Relaxed point defects in GeMg2O4 (Fd-3m)

Each is one defect in a periodic cell, named by the atoms that it adds and removes. Nearby atoms may have rearranged, and its site needn't be the most stable one. Unless it was free, the lattice is the bulk crystal's, which may come from another functional.

One interstitial H atom (Ge8HMg16O32), relaxed in r2SCAN with the lattice free:
57
Lattice="-8.2898 0.0019 0.0106 -0.0019 8.2912 0.0281 0.0106 -0.028 -8.3108" pbc="T T T"
O -4.149 6.199 -8.283
Ge -7.227 0.993 -7.269
Ge -3.208 5.244 -7.106
O -2.049 2.057 -6.29
O -8.27 4.109 -6.259
Mg -2.045 -0.02 -6.228
O -6.198 2.032 -6.233
Mg -4.127 2.023 -6.233
Mg -6.218 4.099 -6.209
O -4.169 4.083 -6.181
Mg -8.267 6.18 -6.204
O -6.192 6.178 -6.204
O -2.05 6.218 -6.172
O -8.27 8.254 -6.206
O -4.122 8.25 -6.206
Ge -1.003 3.062 -5.238
Ge -5.167 7.224 -5.162
O -8.277 2.041 -4.162
Mg -6.195 2.032 -4.156
O -4.116 2.032 -4.154
O -2.062 4.108 -4.234
O -6.216 4.105 -4.136
Mg -4.164 4.109 -4.138
O -8.283 6.178 -4.123
O -4.122 6.18 -4.128
Mg -2.052 6.193 -4.119
O -2.049 8.247 -4.121
Mg -8.264 8.254 -4.134
O -6.198 8.256 -4.123
Ge -3.097 0.979 -3.125
Ge -7.239 5.146 -3.095
Mg -2.032 3.973 -2.288
Mg -8.239 2.027 -2.076
O -6.179 2.045 -2.073
O -2.039 2.006 -2.086
O -4.084 4.105 -2.077
O -0.001 4.094 -2.076
O -6.205 6.176 -2.051
Mg -4.139 6.17 -2.052
O -8.26 8.262 -2.059
Mg -6.186 8.255 -2.056
O -2.036 6.106 -1.971
O -4.118 8.24 -2.046
Ge -5.143 3.083 -1.039
Ge -0.989 7.253 -1.01
H -2.015 5.075 -0.629
Mg -2.039 1.998 -0.037
O -8.28 2.059 -0.004
O -4.09 2.069 -0.001
Mg -8.187 4.101 -0.008
O -6.165 4.125 0.006
O -2.076 4.289 -0.01
O -8.272 6.185 0.029
Mg -6.213 6.216 0.027
O -6.209 8.284 0.023
Mg -4.14 8.287 0.025
O -2.052 8.255 0.023
